Hf3Ru4Sb (R-3m)

Hf3Ru4Sb was derived from Sc3Ru4Sb (R-3m; itself a constructed crystal) by replacing Sc by Hf.

Method
VASP relaxed the cell in r2SCAN, with PBE PAW potentials (Ru_pv, Sb, Hf_pv), a 450 eV cutoff, Gaussian smearing of 0.1 eV. A copy was also relaxed with PBEsol (GPAW), the machine-learned potential SevenNet-0 and BEEF-vdW (VASP).

Computing times, on virtual CPUs of a shared Intel Xeon server
Method | k-points | One run
r2SCAN (VASP) | 10×10×10 | not given
r2SCAN (GPAW) | 10×10×10 | 18 min on 8 CPUs
PBEsol (GPAW) | 10×10×10 | 4.4 min on 8 CPUs
BEEF-vdW (VASP) | 10×10×10 | not given
LAK (VASP) | 10×10×10 | not given
SevenNet-0 | n/a | under 1 s on 1 CPU
PBEsol+DMFT (w2dynamics) | 10×10×10 | not given
One run is the wall time to compute the 8-atom cell from scratch, at fixed geometry with those k-points, plus any analysis of its bands, orbitals and charges, which differs between methods. DMFT's k-points and times are for primitive cells, which can have fewer atoms, and one run covers its bands and all the iterations of its loop.

BEEF-vdW is a GGA with nonlocal correlation for dispersion forces, fitted with surface chemistry in mind. The density of states is a broadened average over interpolated bands, and can be 20% or more from the value at the Fermi level itself.

Structure
The crystal is trigonal (R-3m). Its primitive cell in POSCAR format:
Hf3Ru4Sb
1.0
4.536 0 0
-2.268 -3.9283 0
0 2.6188 -7.4697
Hf Ru Sb
3 4 1
Direct
0 0 0
0.751 0.5019 0.2528
0.249 0.4981 0.7472
0.8765 0.7531 0.6296
0.1235 0.2469 0.3704
0.6256 0.2513 0.8769
0.3744 0.7487 0.1231
0.5 0 0.5

Stability
At 0 K, SevenNet-0 finds no imaginary vibration in a supercell of 64 atoms.

Properties
Property | Method and value
Formation energy (eV/atom) | r2SCAN gives −0.713, PBEsol gives −0.612, SevenNet-0 gives −0.645, BEEF-vdW gives −0.646
Volume per atom (Å³) | r2SCAN gives 16.64, PBEsol gives 16.42, SevenNet-0 gives 17.01, BEEF-vdW gives 17.04
Bulk modulus (GPa) | SevenNet-0 gives 197
Density of states at E_F (states/eV per atom) | r2SCAN gives 0.83, PBEsol gives 0.81, BEEF-vdW gives 0.86

It has no band gap in r2SCAN, and the states at the Fermi level are mainly Ru d. Dynamical mean-field theory (PBEsol+DMFT in w2dynamics; U = 4.7 eV and J = 0.62 eV on Ru d; a static U of 2 eV on Sb p) describes the paramagnet at 600 K. Such results depend on U and J, and some true Mott insulators stay metals. The paramagnet is a Fermi liquid. It has a mass enhancement of 1.2 and no large unscreened d moment.